Relaxed structures from a DFT study of a neutral Be atom on In's site in clean InP(001)-2×4 with mixed dimers

They can include metastable forms and reference structures, such as a clean host or a free molecule. Learned potentials proposed many of the starting structures, and made any amorphous part.

A slab (BeH24In81P82, net moment 0.4 μB), relaxed in r2SCAN+rVV10 with the first 56 atoms held:
188
Lattice="16.6476 0 0 0 16.6476 0 0 0 27.5" pbc="T T F"
H 0.994 0 6
H 3.168 0 6
H 7.33 0 6
H 9.317 0 6
H 11.492 0 6
H 15.654 0 6
H 3.168 4.162 6
H 5.155 4.162 6
H 7.33 4.162 6
H 11.492 4.162 6
H 13.479 4.162 6
H 15.654 4.162 6
H 0.994 8.324 6
H 3.168 8.324 6
H 7.33 8.324 6
H 9.317 8.324 6
H 11.492 8.324 6
H 15.654 8.324 6
H 3.168 12.486 6
H 5.155 12.486 6
H 7.33 12.486 6
H 11.492 12.486 6
H 13.479 12.486 6
H 15.654 12.486 6
P 2.081 0 6.929
P 6.243 0 6.929
P 10.405 0 6.929
P 14.567 0 6.929
P 2.081 4.162 6.929
P 6.243 4.162 6.929
P 10.405 4.162 6.929
P 14.567 4.162 6.929
P 2.081 8.324 6.929
P 6.243 8.324 6.929
P 10.405 8.324 6.929
P 14.567 8.324 6.929
P 2.081 12.486 6.929
P 6.243 12.486 6.929
P 10.405 12.486 6.929
P 14.567 12.486 6.929
In 2.081 2.081 8.4
In 6.243 2.081 8.4
In 10.405 2.081 8.4
In 14.567 2.081 8.4
In 2.081 6.243 8.4
In 6.243 6.243 8.4
In 10.405 6.243 8.4
In 14.567 6.243 8.4
In 2.081 10.405 8.4
In 6.243 10.405 8.4
In 10.405 10.405 8.4
In 14.567 10.405 8.4
In 2.081 14.567 8.4
In 6.243 14.567 8.4
In 10.405 14.567 8.4
In 14.567 14.567 8.4
P 12.513 2.047 9.87
P 0.028 2.133 9.88
P 4.168 2.079 9.887
P 8.343 2.11 9.862
P 0.021 6.217 9.86
P 8.344 6.214 9.86
P 4.175 6.274 9.871
P 12.51 6.277 9.869
P 4.167 10.34 9.887
P 0.028 10.388 9.88
P 8.343 10.43 9.862
P 12.514 10.369 9.871
P 0.021 14.538 9.862
P 8.344 14.536 9.861
P 4.174 14.599 9.874
P 12.511 14.6 9.871
In 0.05 0.008 11.299
In 8.36 -0.001 11.3
In 12.564 4.163 11.307
In 8.349 8.318 11.306
In 0.096 12.468 11.334
In 4.167 12.47 11.298
In 12.555 12.483 11.304
In 4.214 0.014 11.376
In 12.602 0.002 11.382
In 0.157 4.193 11.396
In 4.106 4.192 11.365
In 8.398 4.167 11.36
In 0.113 8.284 11.371
In 4.15 8.292 11.438
In 12.609 8.322 11.386
In 8.407 12.485 11.356
P 6.265 4.164 12.744
P 6.275 12.478 12.746
P 2.102 0.024 12.822
P 6.309 0.005 12.808
P 10.46 0.002 12.764
P 10.494 4.155 12.782
P 14.66 4.169 12.774
P 6.296 8.322 12.805
P 10.459 8.329 12.759
P 2.128 12.446 12.836
P 10.495 12.48 12.789
P 14.651 12.486 12.78
P 14.682 8.311 12.85
P 14.677 16.638 12.851
P 2.127 4.397 12.977
P 2.105 8.079 12.969
In 6.299 2.112 14.241
In 10.455 2.077 14.242
In 2.086 2.181 14.237
In 6.173 6.222 14.245
In 10.484 6.246 14.222
In 2.085 10.299 14.244
In 6.295 10.417 14.243
In 10.452 10.398 14.245
In 6.277 14.544 14.224
In 10.486 14.569 14.229
In 14.691 2.113 14.268
Be 2.109 6.229 14.276
In 14.783 6.211 14.309
In 14.688 10.422 14.274
In 14.688 14.535 14.298
In 2.081 14.556 14.285
P 3.955 6.214 15.515
P 8.344 6.223 15.605
P 8.383 14.544 15.646
P 4.19 2.104 15.666
P 8.38 2.12 15.708
P 12.569 2.097 15.664
P 0.307 6.22 15.674
P 12.605 6.213 15.66
P 4.189 10.412 15.674
P 8.377 10.44 15.712
P 12.565 10.424 15.67
P 4.195 14.535 15.696
P 12.571 14.537 15.7
P 0.069 2.094 15.827
P 0.067 10.402 15.832
P 0.064 14.545 15.876
In 4.134 8.257 17.01
In 4.169 0.015 17.079
In 12.602 0.013 17.09
In 4.178 4.214 17.089
In 8.366 8.286 17.074
In 12.602 8.319 17.07
In 8.381 16.629 17.087
In 8.375 4.227 17.169
In 12.532 4.153 17.156
In 0.088 8.251 17.235
In 4.221 12.455 17.174
In 8.385 12.53 17.193
In 12.524 12.462 17.183
In 0.062 0.022 17.33
In 0.094 4.217 17.276
In 0.068 12.448 17.376
P 6.242 8.216 18.453
P 10.484 8.235 18.475
P 6.276 16.568 18.496
P 10.492 16.574 18.498
P 6.285 4.223 18.607
P 10.436 4.223 18.654
P 14.604 8.351 18.743
P 6.321 12.522 18.67
P 10.439 12.536 18.69
P 2.197 0.053 18.795
P 14.575 0.056 18.8
P 2.198 4.112 18.812
P 14.589 4.117 18.774
P 2.187 8.356 18.766
P 2.207 12.417 18.848
P 14.557 12.416 18.834
In 13.56 6.247 19.744
In 3.221 6.249 19.771
In 3.226 14.576 19.778
In 13.544 14.574 19.775
In 6.44 2.034 19.936
In 3.442 2.085 19.916
In 13.336 2.092 19.928
In 3.438 10.342 19.921
In 6.434 10.298 19.941
In 13.335 10.34 19.925
In 10.299 2.024 19.95
In 10.294 10.314 19.952
In 6.036 6.262 20.227
In 10.752 6.28 20.25
In 6.036 14.597 20.251
In 10.729 14.614 20.273
In 8.382 7.42 21.26
In 8.373 15.798 21.276
P 8.365 1.689 21.593
P 8.362 9.953 21.59
